Relaxed point defects in MgCdSi2P4 (I-4)

Each is one defect in a periodic cell, named by the atoms that it adds and removes. Nearby atoms may have rearranged, and its site needn't be the most stable one. Unless it was free, the lattice is the bulk crystal's, which may come from another functional.

One interstitial P atom (Cd6Mg6P25Si12, charge -2, atomic moments summing to 0.4 μB), loosely relaxed in r2SCAN:
49
Lattice="-8.5527 2.8509 -5.1771 -2.8509 8.5527 5.1771 2.8509 8.5527 -5.1771" pbc="T T T"
Cd -5.684 8.512 -7.824
Si -2.865 11.333 -7.759
P -7.028 6.77 -6.508
P -4.29 10.186 -6.455
P -7.163 12.617 -6.457
Si -5.671 5.616 -5.19
Mg -2.833 8.543 -5.162
Si -5.733 11.401 -5.205
Mg -2.879 14.267 -5.043
P -6.904 9.884 -4.018
P -1.091 9.956 -3.959
P -6.871 4.187 -3.917
P 1.192 7.118 -3.935
P -4.603 7.18 -3.947
P -4.581 12.825 -3.892
P -6.854 15.603 -3.921
P -1.398 4.75 -3.135
Cd -2.724 11.488 -2.66
Cd -8.546 5.701 -2.638
Si -5.723 8.569 -2.613
Si 0.041 8.555 -2.631
Cd -2.787 16.977 -2.583
Cd -8.333 11.288 -2.501
Si -5.713 14.216 -2.541
Cd -3.359 5.941 -2.203
P -1.253 13.283 -1.489
P -1.361 1.663 -1.384
P -7.076 7.341 -1.276
P -1.438 7.483 -1.335
P -9.891 9.683 -1.303
P -4.303 9.809 -1.316
P -4.301 15.385 -1.227
P -4.443 3.934 -1.116
P -6.976 12.99 -1.14
Mg 0.009 5.664 -0.375
Si -2.781 2.824 -0.086
Si -8.507 8.515 0.001
Si -2.774 8.672 -0.014
Mg -0.14 11.459 -0.041
Si -3.034 14.176 0.238
Mg -5.432 11.549 0.32
P -2.794 11.978 0.287
P -1.528 4.299 1.06
P -3.9 7.125 1.16
P -7.319 9.969 1.299
P -1.512 9.795 1.456
Si -2.655 5.704 2.39
Si -2.806 11.454 2.477
Mg -2.837 8.492 5.06

One interstitial Cd atom (Cd7Mg6P24Si12, charge +2), relaxed in r2SCAN:
49
Lattice="-8.5527 2.8509 -5.1771 -2.8509 8.5527 5.1771 2.8509 8.5527 -5.1771" pbc="T T T"
Cd -5.804 8.587 -7.705
Si -2.868 11.39 -7.711
P -7.181 12.656 -6.453
P -7.205 6.867 -6.401
P -4.318 10.25 -6.431
Mg -7.223 15.395 -6.436
Si -5.713 5.706 -5.195
Mg 2.748 8.512 -5.174
Si -5.748 11.43 -5.161
Mg -2.954 14.239 -5.195
Mg -2.933 8.542 -5.149
Si -0.125 11.392 -5.126
Si -5.694 17.168 -5.079
P -6.801 4.11 -4.041
P -4.596 7.129 -3.87
P -6.932 9.967 -3.92
P -1.282 9.959 -3.863
P -4.576 12.848 -3.885
P 1.092 7.168 -3.846
P -6.903 15.692 -3.824
Cd -8.373 5.522 -2.841
Cd -2.881 5.723 -2.57
Si -5.778 8.555 -2.605
Si -0.092 8.588 -2.557
Si -5.716 14.228 -2.555
Si -0.151 14.316 -2.628
Cd -8.553 11.334 -2.505
Cd -2.939 11.398 -2.548
Cd -2.904 17.097 -2.48
P -7.226 7.374 -1.284
P -4.402 9.725 -1.25
P -7.142 13.077 -1.275
P -1.507 1.688 -1.169
P -4.339 4.055 -1.247
P -1.466 7.406 -1.221
P -10.067 9.685 -1.23
P -1.451 13.064 -1.239
P -4.34 15.409 -1.214
Mg -0.064 5.711 0.022
Si -2.979 8.532 -0.005
Mg -5.74 11.43 0.035
Si -2.901 14.248 0.07
Cd -0.272 11.163 0.347
P -1.78 4.306 1.312
P -4.176 7.12 1.263
P -4.061 12.796 1.323
P -7.372 10.006 1.354
P -1.914 9.808 1.522
Si -2.966 11.407 2.696

One interstitial Si atom (Cd6Mg6P24Si13, charge +4), relaxed in r2SCAN:
49
Lattice="-8.5527 2.8509 -5.1771 -2.8509 8.5527 5.1771 2.8509 8.5527 -5.1771" pbc="T T T"
Mg -5.662 11.419 -10.292
Cd -5.646 8.599 -7.726
P -7.102 6.921 -6.432
P -4.236 10.28 -6.422
P -7.123 12.634 -6.443
Mg -2.826 8.589 -5.224
Si -5.697 11.443 -5.207
Si -5.703 5.738 -5.146
Mg -8.532 8.543 -5.134
Mg -8.336 14.245 -5.02
P -6.83 4.279 -3.888
P -4.518 7.237 -3.94
P -1.114 9.927 -3.928
P -6.877 10.025 -3.932
P -4.563 12.905 -3.923
P 1.22 7.197 -3.815
P -6.795 15.734 -3.839
Cd -2.834 11.418 -2.988
Si -5.736 8.617 -2.673
Si -5.693 2.862 -2.58
Cd -8.472 5.72 -2.573
Si -5.656 14.302 -2.555
Cd -3.019 5.818 -2.49
Si 0.027 8.592 -2.541
Cd -8.462 11.349 -2.463
P -1.402 1.62 -1.252
P -4.243 3.995 -1.285
P -1.36 7.335 -1.281
P -7.036 7.467 -1.275
P -10.059 9.697 -1.262
P -7.118 13.154 -1.281
P -4.25 15.462 -1.251
P -4.24 9.738 -1.126
P -1.401 13.048 -1.095
Si -2.832 11.387 -0.217
Mg -5.712 5.675 -0.084
Si -2.809 2.835 -0.007
Si -2.853 8.35 0.032
Si -8.528 8.579 -0.013
Mg -5.884 11.455 0.076
Si -2.807 14.421 0.053
P -1.778 10.01 1.242
P -3.905 12.76 1.224
P -1.629 4.238 1.274
P -4.066 6.998 1.308
P -7.402 9.983 1.312
Si -2.79 5.62 2.532
Cd -5.689 8.557 2.557
Si -2.835 11.398 2.768

P in place of one Mg atom (Cd6Mg5P25Si12, charge +3), relaxed in r2SCAN:
48
Lattice="-8.5527 2.8509 -5.1771 -2.8509 8.5527 5.1771 2.8509 8.5527 -5.1771" pbc="T T T"
Cd -5.645 8.543 -7.712
Si -2.889 11.28 -7.717
Cd -5.783 14.292 -7.748
P -7.157 6.874 -6.468
P -7.112 12.602 -6.409
P -4.259 10.167 -6.345
Si -5.752 5.657 -5.257
Mg -8.529 14.289 -5.193
Si -5.703 11.405 -5.146
Si -0.022 11.371 -5.104
Si -5.738 17.154 -5.095
Mg -2.914 8.439 -5.043
P 1.354 7.245 -3.964
P -7.051 4.131 -3.947
P -6.897 9.95 -3.911
P -1.178 9.928 -3.888
P -4.527 12.869 -3.913
P -6.884 15.676 -3.88
P -4.681 6.999 -3.809
Cd -2.829 5.689 -2.601
Si -5.759 8.562 -2.579
Si 0.068 8.634 -2.58
Cd -2.878 11.409 -2.617
Cd -8.507 11.467 -2.641
Si -5.685 14.267 -2.585
Cd -2.87 17.036 -2.625
P -1.352 7.362 -1.357
P -4.246 3.965 -1.321
P -7.232 7.454 -1.289
P -4.293 9.719 -1.308
P -7.088 13.072 -1.267
P -1.385 13.075 -1.327
P -1.297 1.52 -1.221
P -10.107 9.917 -1.23
P -4.297 15.442 -1.229
Mg -5.732 5.706 -0.076
Si -2.811 8.559 -0.092
Si -2.784 14.254 -0.085
Mg -0.004 5.708 -0.025
Mg -5.633 11.441 -0.006
P -0.003 17.103 -0.002
P -4.037 7.137 1.163
P -1.637 9.978 1.197
P -1.693 4.34 1.263
P -7.353 10.024 1.282
P -3.927 12.853 1.302
Si -2.942 5.759 2.533
Si -2.743 11.355 2.542

P in place of one Mg atom (Cd6Mg5P25Si12, charge +1), loosely relaxed in r2SCAN:
48
Lattice="-8.5527 2.8509 -5.1771 -2.8509 8.5527 5.1771 2.8509 8.5527 -5.1771" pbc="T T T"
Cd -5.638 8.557 -7.783
Si -2.926 11.314 -7.798
Cd -5.792 14.241 -7.844
P -7.152 6.892 -6.508
P -4.271 10.193 -6.394
P -7.139 12.618 -6.407
Si -5.788 5.638 -5.272
Si -5.718 11.399 -5.153
Mg -2.874 8.492 -5.121
Mg -8.558 14.258 -5.104
Mg -2.861 14.265 -5.105
Si -5.602 17.001 -5.127
P -7.088 4.066 -4.046
P 1.371 7.289 -3.997
P -4.642 7.048 -3.931
P -6.898 9.935 -3.897
P -1.186 10.004 -3.935
P -4.538 12.821 -3.86
P -6.824 15.62 -3.861
Cd -2.861 5.72 -2.638
Si -5.727 8.51 -2.599
Si 0.066 8.667 -2.645
Cd -8.567 11.376 -2.573
Cd -2.861 11.385 -2.555
Si -5.682 14.221 -2.539
P -4.416 4.108 -1.371
P -1.359 7.395 -1.38
P -7.11 7.286 -1.318
P -4.305 9.683 -1.275
P -7.113 13.036 -1.253
P -1.363 13.072 -1.278
P -4.266 15.443 -1.258
P -1.456 1.789 -1.138
P -9.918 9.687 -1.113
Si -2.762 14.297 -0.06
Si -2.976 2.986 -0.034
Mg -0.009 5.717 -0.049
Si -2.815 8.541 -0.035
Mg -5.654 11.412 0.022
P -1.723 4.372 1.248
P -3.987 7.142 1.304
P -7.341 9.971 1.295
P -1.699 9.979 1.302
P -3.948 12.883 1.268
Si -2.83 5.747 2.632
Si -2.878 11.404 2.599
Cd -5.637 8.611 2.664
P -2.801 8.477 4.942

P in place of one Cd atom (Cd5Mg6P25Si12, charge +1), loosely relaxed in r2SCAN:
48
Lattice="-8.5527 2.8509 -5.1771 -2.8509 8.5527 5.1771 2.8509 8.5527 -5.1771" pbc="T T T"
Mg -5.634 11.428 -10.218
Cd -5.725 8.542 -7.687
P -6.97 12.785 -6.578
P -4.188 10.211 -6.454
P -7.158 6.841 -6.379
Si -5.586 11.476 -5.245
Si -5.81 17.043 -5.223
Si -5.697 5.642 -5.139
Mg -2.836 8.551 -5.126
P -6.87 10.019 -4.023
P -4.525 7.114 -3.912
P 1.178 7.138 -3.871
P -1.157 9.993 -3.883
P -4.503 12.888 -3.887
P -6.922 15.645 -3.869
P -6.772 4.227 -3.699
P -8.615 5.759 -2.812
Si -5.765 8.523 -2.724
Si -5.554 2.74 -2.59
Cd -2.797 5.74 -2.566
Si 0.057 8.618 -2.631
Cd -8.572 11.396 -2.643
Cd -2.889 11.397 -2.569
Si -5.721 14.257 -2.564
Si -0.112 14.331 -2.552
Cd -2.836 17.072 -2.561
P -7.327 7.219 -1.472
P -4.2 3.984 -1.267
P -1.335 7.469 -1.253
P -4.4 9.665 -1.314
P -10.04 9.775 -1.272
P -7.133 13.039 -1.283
P -1.361 1.633 -1.215
P -1.456 13.102 -1.246
P -4.316 15.429 -1.231
Mg -5.732 5.651 -0.134
Si -2.788 2.846 0.047
Mg -0.032 5.7 0.01
Si -2.891 8.566 -0.036
Mg -5.707 11.393 -0.003
Mg -0.017 11.434 -0.024
Si -2.883 14.252 0.039
P -4.084 7.098 1.195
P -7.336 9.87 1.198
P -1.711 10.001 1.235
P -4.028 12.787 1.307
P -1.707 4.341 1.448
Si -2.843 11.384 2.621

Mg in place of one P atom (Cd6Mg7P23Si12, charge +1), loosely relaxed in r2SCAN:
48
Lattice="-8.5527 2.8509 -5.1771 -2.8509 8.5527 5.1771 2.8509 8.5527 -5.1771" pbc="T T T"
Cd -5.781 8.422 -7.867
Si -2.939 11.322 -7.78
Cd -5.817 14.179 -7.826
P -4.341 10.062 -6.584
P -7.223 12.517 -6.453
P -7.188 6.871 -6.397
Si -5.608 11.39 -5.303
Si -5.732 5.659 -5.178
Mg 2.77 8.535 -5.175
Si -0.078 11.42 -5.154
Mg -8.547 14.254 -5.185
Mg -8.571 8.585 -5.141
Mg -3.002 8.589 -5.061
Si -5.784 17.098 -5.15
Mg -4.113 13.423 -4.621
P -6.917 4.209 -3.921
P 1.115 7.131 -3.863
P -6.873 10.032 -3.942
P -1.23 9.951 -3.898
P -6.852 15.594 -3.903
P -4.619 7.08 -3.779
Cd -2.767 5.536 -2.626
Si -0.078 8.529 -2.578
Si -5.84 8.581 -2.623
Cd -8.53 11.439 -2.56
Si -0.04 14.267 -2.6
Si -5.539 14.299 -2.539
Cd -2.959 17.112 -2.528
Cd -2.745 11.285 -2.369
P -1.493 1.696 -1.261
P -7.223 7.32 -1.266
P -10.026 9.74 -1.292
P -7.072 13.134 -1.289
P -1.464 13.136 -1.263
P -1.503 7.359 -1.246
P -4.388 9.699 -1.245
P -4.518 4.001 -1.14
P -4.375 15.559 -1.091
Mg -4.819 6.515 -0.99
Mg -5.783 11.413 -0.012
Si -2.913 14.315 0.018
Si -2.868 8.598 0.072
P -4.009 12.738 1.227
P -1.747 4.315 1.261
P -4.085 7.158 1.311
P -7.414 9.987 1.257
P -1.683 10.031 1.313
Si -2.878 11.393 2.641

Mg in place of one P atom (Cd6Mg7P23Si12, charge +3), loosely relaxed in r2SCAN:
48
Lattice="-8.5527 2.8509 -5.1771 -2.8509 8.5527 5.1771 2.8509 8.5527 -5.1771" pbc="T T T"
Cd -5.693 8.491 -7.854
P -7.109 6.908 -6.454
P -4.136 10.155 -6.53
P -7.107 12.58 -6.532
Si -5.88 11.017 -5.615
Si -5.709 5.697 -5.197
Mg -8.486 14.286 -5.189
Mg -2.839 8.501 -5.128
Mg -2.841 14.313 -5.096
P -6.875 4.25 -3.958
P -1.13 9.935 -3.994
P -6.784 15.673 -3.957
P -4.515 7.1 -3.919
P 1.21 7.16 -3.91
P -6.894 9.932 -3.939
Mg -5.352 11.784 -2.956
Si -5.671 2.896 -2.653
Cd -8.513 5.748 -2.674
Si -5.693 8.47 -2.624
Si 0.002 8.547 -2.636
Cd -8.625 11.508 -2.624
Si -5.602 14.397 -2.559
Cd -2.88 5.699 -2.529
Cd -2.458 11.301 -2.414
P -4.366 9.824 -1.353
P -1.385 1.747 -1.289
P -7.109 7.37 -1.259
P -1.436 7.448 -1.308
P -9.958 9.788 -1.312
P -7.027 13.135 -1.325
P -1.342 13.184 -1.268
P -4.212 15.522 -1.256
P -4.367 4.051 -1.214
Mg -0.112 5.683 -0.082
Si -2.841 2.892 -0.034
Si -8.526 8.623 -0.046
Si -2.844 8.644 -0.046
Si -2.832 14.297 0.013
Mg -5.706 11.472 0.151
P -4.007 7.202 1.247
P -1.687 10.094 1.208
P -1.705 4.315 1.276
P -7.362 10.017 1.272
P -4.002 12.883 1.301
Si -2.815 5.789 2.541
Cd -5.655 8.639 2.592
Si -2.836 11.465 2.581
Mg -2.868 8.577 5.127

Mg in place of one P atom (Cd6Mg7P23Si12, charge +5), relaxed in r2SCAN:
48
Lattice="-8.5527 2.8509 -5.1771 -2.8509 8.5527 5.1771 2.8509 8.5527 -5.1771" pbc="T T T"
Cd -5.712 8.471 -7.834
P -7.089 12.57 -6.558
P -4.135 10.143 -6.48
P -7.106 6.92 -6.415
Si -5.935 10.952 -5.675
Si -5.776 5.712 -5.107
Mg -2.839 8.456 -5.119
P -1.064 9.854 -4.045
P -6.81 15.654 -4.003
P -6.9 4.209 -3.941
P -4.513 7.08 -3.873
P 1.247 7.114 -3.944
P -6.884 9.992 -3.921
Cd -8.509 5.742 -2.682
Si 0.043 8.495 -2.666
Mg -5.504 11.735 -2.704
Si -5.688 2.876 -2.636
Si -5.694 8.494 -2.631
Cd -8.714 11.515 -2.631
Cd -2.855 5.691 -2.489
Cd -2.428 11.191 -2.473
Si -5.86 14.676 -2.304
P -1.402 13.161 -1.378
P -1.355 1.744 -1.308
P -7.126 7.392 -1.299
P -1.412 7.458 -1.313
P -9.976 9.762 -1.32
P -4.363 9.846 -1.348
P -7.06 13.128 -1.262
P -4.118 15.493 -1.347
P -4.352 4.003 -1.219
Mg -5.466 5.934 -0.157
Si -2.815 2.864 -0.056
Mg -0.131 5.692 -0.058
Si -8.521 8.634 -0.058
Mg 0.041 11.45 -0.105
Si -2.785 8.683 -0.041
Si -2.814 14.237 0.018
Mg -5.68 11.458 0.27
P -3.947 7.26 1.243
P -1.656 10.16 1.19
P -1.711 4.281 1.276
P -7.39 10.013 1.273
P -3.994 12.896 1.334
Si -2.816 5.777 2.51
Cd -5.619 8.698 2.524
Si -2.813 11.484 2.595
Mg -2.873 8.558 5.096

Mg in place of one P atom (Cd6Mg7P23Si12, charge -1), loosely relaxed in r2SCAN:
48
Lattice="-8.5527 2.8509 -5.1771 -2.8509 8.5527 5.1771 2.8509 8.5527 -5.1771" pbc="T T T"
Cd -5.696 8.382 -7.936
Cd -5.772 14.282 -7.745
P -4.263 10.075 -6.676
P -7.186 12.522 -6.502
P -7.197 6.928 -6.433
Si -5.592 11.38 -5.452
Mg -8.489 14.193 -5.172
Si -5.816 5.726 -5.115
Mg -2.923 8.616 -5.131
Mg -3.007 13.934 -4.911
P -6.762 15.552 -3.958
P -6.943 4.245 -3.873
P 1.189 7.142 -3.883
P -4.585 7.155 -3.891
P -6.813 9.988 -3.926
P -1.148 9.952 -3.949
Mg -4.93 11.936 -3.119
Cd -2.303 11.968 -2.953
Si -5.704 2.801 -2.658
Cd -2.896 5.706 -2.601
Si -5.733 8.529 -2.557
Si -0.016 8.556 -2.646
Cd -8.466 11.505 -2.605
Si -5.634 14.275 -2.446
P -4.311 9.866 -1.411
P -1.396 1.684 -1.315
P -4.341 4.009 -1.319
P -1.459 7.426 -1.316
P -9.89 9.784 -1.335
P -7.078 7.28 -1.194
P -7.162 13.202 -1.181
P -4.284 15.544 -1.165
P -1.192 13.243 -1.078
Si -2.857 2.845 -0.066
Si -2.898 8.649 -0.076
Mg -0.039 5.789 0.009
Si -8.536 8.513 -0.03
Mg -5.737 11.46 0.031
Si -2.833 14.32 0.009
P -1.712 4.326 1.246
P -4.054 7.115 1.171
P -7.361 9.979 1.214
P -1.691 10.023 1.255
P -4.004 12.844 1.254
Si -2.814 5.808 2.56
Cd -5.695 8.541 2.556
Si -2.851 11.434 2.573
Mg -2.848 8.53 5.146

Mg in place of one P atom (Cd6Mg7P23Si12, charge -3), loosely relaxed in r2SCAN:
48
Lattice="-8.5527 2.8509 -5.1771 -2.8509 8.5527 5.1771 2.8509 8.5527 -5.1771" pbc="T T T"
Cd -5.842 14.216 -7.912
Cd -5.774 8.585 -7.773
Si -2.838 11.333 -7.802
P -4.216 10.182 -6.513
P -7.287 12.564 -6.49
P -7.184 6.915 -6.4
Mg -2.929 8.573 -5.156
Si -5.701 17.011 -5.165
Si -5.75 5.714 -5.131
Mg -8.418 8.741 -5.095
Mg -5.701 13.769 -5.063
Mg -2.883 13.916 -4.845
Si -4.783 11.464 -4.694
P -1.212 9.994 -4.001
P -6.905 4.218 -3.907
P -4.593 7.155 -3.857
P 1.143 7.195 -3.896
P -6.618 10.105 -3.885
P -6.891 15.637 -3.84
Cd -3.014 11.472 -2.817
Si -0.082 8.676 -2.655
Cd -2.858 5.732 -2.609
Cd -8.411 11.422 -2.583
Cd -2.892 17.058 -2.612
Si -5.798 8.522 -2.545
Si -5.515 14.154 -2.521
P -1.515 13.085 -1.368
P -1.405 1.66 -1.311
P -4.3 4.024 -1.337
P -1.401 7.413 -1.302
P -9.956 9.671 -1.307
P -4.307 9.695 -1.258
P -7.112 13.18 -1.198
P -7.098 7.167 -1.133
P -4.314 15.497 -1.147
Si -2.868 2.851 -0.074
Mg -5.692 11.433 -0.06
Mg -0.155 11.405 -0.101
Si -2.864 8.545 0.001
Si -2.84 14.296 0.005
P -1.698 4.366 1.16
P -4.036 7.076 1.23
P -7.358 9.981 1.197
P -1.676 9.968 1.324
P -3.996 12.815 1.267
Si -2.87 5.693 2.556
Si -2.841 11.42 2.597
Mg -2.835 8.507 5.139

Mg in place of one P atom (Cd6Mg7P23Si12, charge +2, atomic moments summing to 0.5 μB), relaxed in r2SCAN:
48
Lattice="-8.5527 2.8509 -5.1771 -2.8509 8.5527 5.1771 2.8509 8.5527 -5.1771" pbc="T T T"
Cd -5.794 8.464 -7.824
Si -2.929 11.356 -7.779
Cd -5.804 14.198 -7.836
P -4.316 10.11 -6.537
P -7.183 6.878 -6.396
P -7.203 12.535 -6.449
Si -5.679 11.353 -5.271
Si -5.74 5.665 -5.172
Mg 2.769 8.544 -5.188
Si -5.764 17.124 -5.155
Mg -2.973 8.555 -5.082
Si -0.076 11.418 -5.15
Mg -4.058 13.452 -4.675
P -6.923 4.215 -3.923
P 1.12 7.13 -3.884
P -1.216 9.924 -3.91
P -6.9 10.018 -3.911
P -6.87 15.625 -3.915
P -4.605 7.072 -3.786
Cd -2.753 5.539 -2.618
Si -0.061 8.516 -2.572
Si -5.821 8.571 -2.62
Cd -8.578 11.43 -2.559
Si -0.041 14.26 -2.596
Si -5.664 14.328 -2.526
Cd -2.935 17.129 -2.548
Cd -2.72 11.233 -2.369
P -1.494 1.705 -1.261
P -7.216 7.321 -1.261
P -10.037 9.732 -1.28
P -7.101 13.101 -1.286
P -1.475 13.114 -1.286
P -1.49 7.36 -1.241
P -4.389 9.698 -1.241
P -4.349 15.51 -1.167
P -4.519 4.016 -1.125
Mg -4.795 6.533 -0.993
Mg -0.036 5.719 0.039
Mg -5.773 11.407 -0.003
Mg -0.015 11.406 -0.012
Si -2.904 14.283 0.017
Si -2.862 8.597 0.068
P -4.01 12.736 1.234
P -1.752 4.308 1.269
P -4.074 7.155 1.313
P -7.412 10.001 1.272
P -1.69 10.034 1.307
Si -2.877 11.394 2.643

Mg in place of one P atom (Cd6Mg7P23Si12, charge +4, atomic moments summing to 0.4 μB), relaxed in r2SCAN:
48
Lattice="-8.5527 2.8509 -5.1771 -2.8509 8.5527 5.1771 2.8509 8.5527 -5.1771" pbc="T T T"
Cd -5.708 8.482 -7.84
P -4.144 10.143 -6.506
P -7.099 12.579 -6.539
P -7.108 6.916 -6.429
Si -5.896 11.005 -5.619
Mg -8.502 14.294 -5.24
Si -5.747 5.707 -5.143
Mg -2.845 8.484 -5.118
P -1.093 9.899 -4.017
P -6.803 15.661 -3.976
P -6.889 4.226 -3.945
P -4.519 7.093 -3.889
P 1.226 7.135 -3.926
P -6.894 9.962 -3.926
Mg -5.443 11.786 -2.834
Cd -8.518 5.74 -2.679
Si -5.684 2.878 -2.641
Si -5.697 8.49 -2.623
Si 0.025 8.522 -2.649
Cd -8.67 11.508 -2.619
Cd -2.856 5.696 -2.523
Cd -2.458 11.252 -2.457
Si -5.743 14.522 -2.418
P -4.365 9.84 -1.35
P -1.366 1.735 -1.302
P -7.123 7.38 -1.287
P -1.427 7.455 -1.315
P -9.97 9.77 -1.315
P -7.056 13.121 -1.27
P -1.373 13.169 -1.331
P -4.166 15.518 -1.285
P -4.342 4.015 -1.235
Mg -0.119 5.695 -0.073
Mg -5.529 5.871 -0.097
Si -2.821 2.872 -0.049
Si -8.526 8.621 -0.05
Si -2.811 8.67 -0.047
Si -2.82 14.263 0.012
Mg -5.695 11.458 0.213
P -3.97 7.238 1.244
P -1.667 10.126 1.204
P -1.704 4.299 1.267
P -7.382 10.007 1.275
P -3.992 12.882 1.313
Si -2.814 5.779 2.521
Cd -5.64 8.661 2.557
Si -2.821 11.473 2.592
Mg -2.868 8.561 5.115

Mg in place of one P atom (Cd6Mg7P23Si12, charge -2, atomic moments summing to 0.3 μB), loosely relaxed in r2SCAN:
48
Lattice="-8.5527 2.8509 -5.1771 -2.8509 8.5527 5.1771 2.8509 8.5527 -5.1771" pbc="T T T"
Cd -5.839 14.201 -7.915
Cd -5.792 8.593 -7.757
Si -2.84 11.34 -7.79
P -4.215 10.166 -6.52
P -7.287 12.559 -6.489
P -7.169 6.896 -6.402
Si -5.724 17.048 -5.172
Si -5.724 5.706 -5.135
Mg -2.926 8.586 -5.143
Mg -8.41 8.735 -5.126
Mg -5.713 13.75 -5.053
Mg -2.883 13.942 -4.851
Si -4.798 11.41 -4.699
P -1.187 9.981 -4.003
P -6.89 4.219 -3.91
P -4.57 7.146 -3.852
P 1.138 7.185 -3.914
P -6.606 10.086 -3.885
P -6.93 15.664 -3.866
Cd -3.017 11.388 -2.808
Si -0.07 8.656 -2.651
Cd -2.856 5.714 -2.581
Cd -8.405 11.428 -2.607
Cd -2.884 17.083 -2.602
Si -5.752 8.516 -2.524
Si -5.572 14.244 -2.524
P -1.532 13.08 -1.396
P -1.402 1.67 -1.309
P -4.307 4.015 -1.299
P -1.402 7.407 -1.296
P -9.952 9.7 -1.327
P -4.3 9.697 -1.229
P -7.096 13.165 -1.219
P -4.321 15.527 -1.154
P -7.124 7.202 -1.15
Si -2.846 2.853 -0.056
Mg -0.176 11.394 -0.133
Si -2.858 8.54 0.013
Mg -5.698 11.429 -0.039
Si -2.858 14.297 -0.02
P -1.675 4.372 1.166
P -7.365 9.986 1.206
P -4.036 7.078 1.259
P -1.679 9.971 1.322
P -4.003 12.82 1.26
Si -2.859 5.688 2.562
Si -2.844 11.421 2.593
Mg -2.838 8.518 5.139

Cd in place of one P atom (Cd7Mg6P23Si12, charge +1), relaxed in r2SCAN:
48
Lattice="-8.5527 2.8509 -5.1771 -2.8509 8.5527 5.1771 2.8509 8.5527 -5.1771" pbc="T T T"
Cd -5.774 8.406 -7.934
Cd -5.774 14.226 -7.799
P -4.248 10.015 -6.69
P -7.199 6.907 -6.45
P -7.171 12.508 -6.485
Si -5.674 11.163 -5.462
Si -5.785 5.718 -5.17
Mg -8.52 14.238 -5.199
Mg -2.961 8.634 -5.049
P -6.888 9.951 -3.969
P -6.805 15.613 -3.97
P -6.919 4.24 -3.918
P -4.597 7.127 -3.883
P 1.169 7.168 -3.903
P -1.171 9.979 -3.922
Cd -4.791 12.757 -3.825
Si -5.729 2.799 -2.668
Cd -2.896 5.682 -2.602
Si -0.038 8.545 -2.615
Si -5.754 8.557 -2.63
Cd -8.508 11.485 -2.649
Cd -2.618 11.322 -2.372
Si -5.673 14.513 -2.343
P -1.42 1.707 -1.287
P -4.355 3.964 -1.288
P -7.168 7.38 -1.314
P -1.47 7.394 -1.308
P -9.966 9.776 -1.332
P -4.353 9.774 -1.31
P -7.13 13.192 -1.252
P -1.397 13.186 -1.247
P -4.276 15.66 -1.085
Mg -5.482 5.896 -0.227
Si -2.862 2.866 -0.019
Mg -0.065 5.728 -0.015
Si -8.568 8.582 -0.035
Si -2.869 8.611 -0.032
Mg -5.729 11.482 -0.04
Si -2.88 14.327 0.03
P -7.362 10.02 1.192
P -1.699 10.048 1.245
P -1.723 4.318 1.26
P -4.027 7.195 1.288
P -4.041 12.838 1.253
Si -2.846 5.757 2.56
Cd -5.738 8.624 2.581
Si -2.877 11.433 2.575
Mg -2.871 8.552 5.135

Cd in place of one P atom (Cd7Mg6P23Si12, charge +3), relaxed in r2SCAN:
48
Lattice="-8.5527 2.8509 -5.1771 -2.8509 8.5527 5.1771 2.8509 8.5527 -5.1771" pbc="T T T"
Cd -5.774 8.455 -7.858
P -4.185 10.097 -6.573
P -7.127 12.548 -6.505
P -7.152 6.891 -6.428
Si -5.856 11.028 -5.522
Si -5.748 5.703 -5.154
Mg -8.532 14.239 -5.185
Mg -2.888 8.542 -5.07
P -6.812 15.656 -3.973
P -6.893 4.229 -3.926
P -4.545 7.095 -3.877
P 1.184 7.149 -3.924
P -6.886 9.942 -3.904
P -1.134 9.915 -3.948
Cd -4.702 12.595 -3.72
Cd -8.552 5.704 -2.65
Si -5.687 2.853 -2.649
Si -5.697 8.515 -2.605
Si -0.011 8.506 -2.598
Cd -8.585 11.467 -2.641
Cd -2.862 5.676 -2.547
Cd -2.531 11.222 -2.349
Si -5.836 14.586 -2.316
P -1.392 1.703 -1.266
P -7.133 7.368 -1.29
P -1.433 7.392 -1.271
P -9.964 9.761 -1.304
P -4.33 9.758 -1.298
P -7.113 13.121 -1.275
P -1.388 13.145 -1.261
P -4.337 3.983 -1.244
P -4.219 15.538 -1.218
Mg -5.474 5.889 -0.156
Si -2.841 2.85 -0.011
Mg -0.079 5.684 -0.001
Si -8.518 8.616 -0.04
Si -2.844 8.603 -0.013
Mg -5.691 11.446 0.004
Si -2.857 14.251 0.054
P -7.352 10.024 1.239
P -1.688 10.056 1.248
P -1.722 4.287 1.287
P -3.988 7.189 1.312
P -4.037 12.823 1.294
Si -2.828 5.738 2.578
Cd -5.68 8.647 2.573
Si -2.856 11.428 2.598
Mg -2.858 8.547 5.136

Cd in place of one P atom (Cd7Mg6P23Si12, charge -1), relaxed in r2SCAN:
48
Lattice="-8.5527 2.8509 -5.1771 -2.8509 8.5527 5.1771 2.8509 8.5527 -5.1771" pbc="T T T"
Cd -5.764 8.465 -7.889
Si -2.868 11.354 -7.789
Cd -5.747 14.261 -7.672
P -4.284 10.079 -6.601
P -7.205 12.479 -6.492
P -7.199 6.895 -6.445
Si -5.768 11.213 -5.35
Mg -8.471 14.215 -5.177
Si -5.669 17.079 -5.164
Si -5.825 5.704 -5.107
Mg -2.947 8.609 -5.09
Mg -2.63 14.104 -5.013
P -1.15 9.951 -3.971
P -4.606 7.136 -3.882
P 1.158 7.147 -3.924
P -6.935 9.856 -3.913
P -6.849 15.657 -3.921
P -6.949 4.239 -3.837
Cd -4.692 12.746 -3.803
Cd -2.865 5.699 -2.661
Si -0.038 8.546 -2.659
Cd -2.536 11.642 -2.735
Si -5.722 8.536 -2.55
Cd -8.475 11.47 -2.624
Cd -2.887 17.102 -2.575
Si -5.776 14.39 -2.38
P -4.249 3.98 -1.35
P -4.239 9.834 -1.402
P -1.368 1.653 -1.299
P -1.448 7.384 -1.329
P -9.888 9.751 -1.302
P -7.2 13.17 -1.172
P -1.271 13.171 -1.162
P -7.037 7.286 -1.147
P -4.319 15.553 -1.123
Si -2.821 2.825 -0.05
Si -2.848 8.623 -0.067
Mg -5.704 11.44 -0.072
Mg -0.085 5.696 -0.016
Mg -11.378 11.362 -0.016
Si -2.848 14.287 -0.011
P -7.354 10.01 1.232
P -1.659 10.026 1.243
P -4.004 12.808 1.23
P -1.705 4.282 1.288
P -3.967 7.187 1.285
Si -2.795 5.765 2.599
Si -2.846 11.405 2.561
